Relaxed point defects in InAlN2 (Pmc21)

Each is one defect in a periodic cell, named by the atoms that it adds and removes. Nearby atoms may have rearranged, and its site needn't be the most stable one. Unless it was free, the lattice is the bulk crystal's, which may come from another functional.

Cd in place of one Al atom (Al15CdIn16N32, charge -1), relaxed in r2SCAN:
64
Lattice="-6.5874 5.7712 5.372 -6.5874 5.7712 -5.372 -6.5874 -5.7712 5.372" pbc="T T T"
In -6.62 4.707 -2.691
In -9.86 4.784 -2.673
N -9.938 6.882 -2.181
N -8.264 3.624 -1.871
N -4.943 3.658 -1.889
Al -11.531 3.829 -0.081
In -9.857 1.003 -0.033
In -6.589 1.015 -0.017
In -3.295 1.015 -0.018
Al -8.238 3.803 -0.006
Al -4.943 3.809 -0.01
In -9.882 6.804 -0.007
Al -11.53 9.588 -0.014
N -11.53 2.101 0.514
N -13.177 4.689 0.477
N -9.883 4.688 0.477
N -6.587 4.654 0.513
N -13.176 10.44 0.49
N -8.228 2.11 0.808
N -4.942 2.109 0.784
N -11.53 7.894 0.801
In -9.854 -1.065 2.681
In -6.613 -0.987 2.7
Al -14.886 1.943 2.686
Cd -11.53 1.91 2.711
Al -8.174 1.944 2.688
Al -4.944 1.97 2.664
In -6.588 4.748 2.685
In -13.192 4.778 2.665
In -9.868 4.778 2.666
Al -14.832 7.73 2.67
Al -11.53 7.732 2.676
N -16.468 6.852 3.142
N -6.536 1.111 3.192
N -13.188 6.893 3.177
N -9.872 6.893 3.176
N -13.462 0.929 3.285
N -9.598 0.929 3.285
N -4.943 -2.073 3.416
N -8.209 -2.147 3.5
N -14.825 3.655 3.479
N -8.235 3.656 3.481
N -4.942 3.662 3.482
N -11.53 3.946 3.579
In -6.617 -4.767 5.339
Al -8.235 -1.967 5.364
In -13.196 1.002 5.393
In -9.864 1.003 5.394
In -6.591 1.034 5.365
Al -14.82 3.813 5.359
Al -8.239 3.815 5.36
Al -11.53 3.869 5.408
N -9.886 -1.117 5.884
N -16.47 4.668 5.861
N -13.206 4.695 5.905
N -9.854 4.696 5.905
N -11.531 2.125 6.147
N -8.245 -3.659 6.178
N -14.834 2.128 6.176
N -8.226 2.129 6.176
Al -14.815 1.958 8.042
Al -11.53 1.971 8.039
In -9.885 -1.023 8.056
N -13.179 1.081 8.513

Cd in place of one Al atom (Al15CdIn16N32, charge +1, atomic moments summing to 1.5 μB), relaxed in r2SCAN:
64
Lattice="-6.5874 5.7712 5.372 -6.5874 5.7712 -5.372 -6.5874 -5.7712 5.372" pbc="T T T"
In -6.614 4.699 -2.712
In -9.874 4.779 -2.673
N -9.93 6.874 -2.176
N -8.258 3.64 -1.879
N -4.942 3.671 -1.896
In -9.836 0.986 -0.054
Al -11.529 3.837 -0.053
In -6.582 1.014 -0.011
In -3.304 1.013 -0.01
Al -8.239 3.807 -0.008
Al -4.942 3.814 -0.015
In -13.169 6.798 -0.001
In -9.892 6.8 -0.001
Al -11.53 9.585 -0.017
N -11.528 2.07 0.538
N -13.174 4.682 0.49
N -9.884 4.684 0.489
N -6.589 4.662 0.502
N -13.18 10.44 0.486
N -8.232 2.11 0.796
N -4.943 2.116 0.787
N -11.531 7.895 0.803
In -9.856 -1.075 2.659
In -6.602 -0.994 2.701
Cd -11.529 1.903 2.72
Al -14.906 1.967 2.671
Al -8.154 1.965 2.668
Al -4.943 1.972 2.664
In -13.197 4.794 2.667
In -9.863 4.789 2.664
In -6.585 4.751 2.677
Al -14.826 7.732 2.665
Al -11.53 7.734 2.676
N -16.464 6.857 3.139
N -6.544 1.102 3.197
N -13.183 6.891 3.182
N -9.877 6.887 3.183
N -13.445 0.955 3.277
N -9.614 0.952 3.273
N -4.943 -2.094 3.444
N -8.216 -2.136 3.495
N -14.819 3.665 3.477
N -8.241 3.664 3.476
N -4.943 3.664 3.479
N -11.531 3.906 3.589
In -6.634 -4.786 5.322
Al -8.233 -1.965 5.366
In -13.198 1.003 5.422
In -9.864 1.004 5.42
Al -14.818 3.814 5.36
Al -8.243 3.814 5.358
Al -11.534 3.865 5.433
N -9.883 -1.109 5.874
N -16.469 4.669 5.858
N -13.202 4.693 5.907
N -9.863 4.692 5.903
N -8.241 -3.662 6.17
N -14.839 2.125 6.171
N -11.531 2.118 6.152
N -8.223 2.125 6.168
In -9.886 -1.019 8.05
Al -14.821 1.958 8.038
Al -11.529 1.963 8.044
N -13.182 1.085 8.514

Cd in place of one Al atom (Al15CdIn16N32, atomic moments summing to 0.7 μB), loosely relaxed in r2SCAN:
64
Lattice="-6.5874 5.7712 5.372 -6.5874 5.7712 -5.372 -6.5874 -5.7712 5.372" pbc="T T T"
In -6.616 4.705 -2.717
In -9.867 4.777 -2.675
N -9.94 6.875 -2.187
N -8.252 3.635 -1.883
N -4.944 3.668 -1.905
In -9.836 0.995 -0.063
Al -11.526 3.832 -0.065
In -6.584 1.018 -0.017
In -3.302 1.019 -0.016
Al -8.239 3.81 -0.016
Al -4.943 3.815 -0.026
In -9.891 6.805 -0.013
Al -11.53 9.589 -0.029
N -11.527 2.069 0.513
N -13.172 4.683 0.479
N -9.885 4.686 0.48
N -6.588 4.666 0.493
N -13.177 10.445 0.477
N -8.229 2.115 0.794
N -4.944 2.12 0.78
N -11.53 7.899 0.793
In -9.862 -1.068 2.651
In -6.602 -0.994 2.694
Cd -11.535 1.896 2.703
Al -14.912 1.956 2.669
Al -8.15 1.963 2.668
Al -4.945 1.972 2.66
In -13.196 4.776 2.662
In -9.864 4.782 2.664
In -6.587 4.751 2.671
Al -14.825 7.733 2.656
Al -11.531 7.734 2.665
N -16.462 6.855 3.126
N -6.54 1.103 3.186
N -13.183 6.887 3.174
N -9.878 6.891 3.175
N -13.453 0.959 3.264
N -9.611 0.962 3.264
N -4.942 -2.095 3.432
N -8.22 -2.13 3.485
N -14.825 3.659 3.469
N -8.235 3.663 3.471
N -4.944 3.668 3.468
N -11.528 3.912 3.582
In -6.634 -4.776 5.315
Al -14.82 3.817 5.349
Al -8.232 -1.961 5.354
In -13.202 1.012 5.402
In -9.861 1.013 5.408
In -6.581 1.032 5.36
Al -8.239 3.818 5.351
Al -11.528 3.867 5.421
N -16.47 4.673 5.847
N -9.884 -1.105 5.861
N -13.2 4.695 5.898
N -9.858 4.696 5.9
N -11.531 2.12 6.14
N -8.243 -3.654 6.166
N -14.84 2.131 6.163
N -8.22 2.13 6.162
In -9.886 -1.024 8.039
Al -14.825 1.963 8.029
Al -11.53 1.962 8.032
N -13.187 1.088 8.503
